Relaxed structures: I-42d AgAlTe2(110) on P-3m1 Pr2O3(01-11)

1 cell of AgAlTe2(110) on 2 of Pr2O3(01-11), with [1-1-1] along [1-213]; the film is strained by +4.0% and −4.4% in the plane and +0.4% along its normal. The learned potential PET-MAD placed the film on the substrate, for up to three pairs of terminations. DFT then relaxed up to 6 Å on each side of the interface, with the rest of the substrate held and the rest of the film rigid, and the same atoms of each slab alone.

The interface (9 Ag, 9 Al, 42 O, 28 Pr and 18 Te atoms), relaxed in r2SCAN+rVV10:
106
Lattice="-1.9409 6.9046 0 -7.7636 0 0 0 0 53.76" pbc="T T F"
O -5.823 5.916 6.722
O -1.941 5.916 6.722
Pr -7.766 4.766 7.336
Pr -3.885 4.766 7.336
O -5.821 2.801 7.749
O -1.939 2.801 7.749
Pr -7.764 1.032 7.876
Pr -3.883 1.032 7.876
O -7.762 6.829 8.555
O -3.881 6.829 8.555
O -7.763 4.283 9.617
O -3.881 4.283 9.617
Pr -5.824 3.117 10.27
Pr -1.942 3.117 10.27
O -7.764 1.281 10.467
O -3.882 1.281 10.467
Pr -7.763 6.363 10.836
Pr -3.881 6.363 10.836
O -5.821 5.23 11.495
O -1.939 5.23 11.495
O -5.823 2.6 12.622
O -1.941 2.6 12.622
Pr -7.764 1.487 13.285
Pr -3.882 1.487 13.285
O -7.764 6.547 13.539
O -3.882 6.547 13.539
Pr -5.823 4.702 13.794
Pr -1.941 4.702 13.794
O -7.764 3.59 14.457
O -3.882 3.59 14.457
O -7.764 0.963 15.558
O -3.882 0.963 15.558
Pr -7.764 6.755 16.221
Pr -3.882 6.755 16.221
O -5.823 4.91 16.476
O -1.941 4.91 16.476
Pr -7.764 3.066 16.73
Pr -3.882 3.066 16.73
O -5.823 1.953 17.393
O -1.941 1.953 17.393
O -7.764 6.231 18.495
O -3.882 6.231 18.495
Pr -5.823 5.118 19.157
Pr -1.941 5.118 19.157
O -7.764 3.273 19.412
O -3.882 3.273 19.412
Pr -5.823 1.429 19.667
Pr -1.941 1.429 19.667
O -7.764 0.316 20.329
O -3.882 0.316 20.329
O -5.806 4.537 21.433
O -1.951 4.549 21.423
Pr -7.78 3.443 22.131
Pr -3.863 3.456 22.14
O -1.921 1.575 22.424
O -5.837 1.676 22.515
Pr -5.81 6.644 22.633
Pr -1.938 6.659 22.62
O -7.76 5.502 23.236
O -3.867 5.548 23.343
O -3.709 2.964 24.413
O -7.922 3.022 24.463
Pr -5.823 1.916 24.972
O -7.637 0.062 25.061
O -4.09 0.121 25.052
Pr -1.93 1.711 25.078
Pr -7.704 5.159 25.518
Pr -3.788 5.021 25.602
O -5.753 4.066 25.848
O -2.045 3.711 26.715
Te -1.971 0.389 28.18
Al -1.851 3.021 28.307
Te -7.025 3.473 28.615
Ag -6.203 6.106 28.988
Te -3.219 3.721 30.479
Ag -2.932 6.519 30.69
Te -5.999 0.26 30.842
Al -5.71 2.855 30.753
Ag -1.869 3.014 32.824
Te -6.93 3.723 32.897
Al -6.742 6.314 33.008
Te -2.281 0.232 33.075
Te -6.131 0.196 35.116
Ag -5.709 2.943 35.246
Al -2.852 6.343 35.188
Te -3.046 3.753 35.294
Te -2.076 0.3 37.375
Ag -6.681 6.394 37.424
Al -1.882 2.89 37.482
Te -7.101 3.647 37.553
Te -3.219 3.648 39.614
Al -5.763 2.891 39.685
Ag -2.798 6.395 39.743
Te -5.957 0.3 39.791
Ag -1.828 2.942 41.921
Te -6.928 3.752 41.873
Al -6.735 6.343 41.98
Te -2.249 0.195 42.051
Te -6.165 0.251 44.05
Al -2.84 6.265 44.169
Te -3.184 3.677 44.263
Ag -6.074 3.063 44.496
Ag -6.312 5.885 45.732
Al -1.389 2.692 45.845
Te -1.923 0.218 46.408
Te -7.131 3.591 47.006

The strained slab of I-42d AgAlTe2(110) alone (9 Ag, 9 Al and 18 Te atoms), relaxed in r2SCAN+rVV10:
36
Lattice="-1.9409 6.9046 0 -7.7636 0 0 0 0 33.6" pbc="T T F"
Te -1.973 0.292 7.245
Te -6.985 3.534 7.901
Ag -6.108 6.203 8.466
Al -1.488 2.385 8.555
Ag -3.074 6.695 9.818
Al -5.675 2.861 10.038
Te -3.167 3.78 9.974
Te -6.024 0.277 10.212
Te -6.873 3.72 12.225
Ag -1.788 2.967 12.264
Te -2.25 0.187 12.395
Al -6.742 6.314 12.354
Te -6.124 0.178 14.473
Al -2.845 6.325 14.544
Ag -5.702 2.925 14.603
Te -3.039 3.735 14.65
Te -2.069 0.282 16.732
Al -1.875 2.872 16.839
Ag -6.673 6.376 16.78
Te -7.094 3.629 16.91
Al -5.756 2.873 19.042
Te -3.212 3.63 18.971
Te -5.95 0.283 19.148
Ag -2.791 6.377 19.1
Te -6.921 3.734 21.23
Ag -1.821 2.924 21.278
Al -6.727 6.325 21.337
Te -2.242 0.177 21.408
Te -6.158 0.233 23.407
Al -2.833 6.247 23.526
Te -3.177 3.659 23.619
Ag -6.067 3.045 23.853
Ag -6.305 5.867 25.089
Al -1.382 2.674 25.202
Te -1.916 0.2 25.765
Te -7.124 3.573 26.362
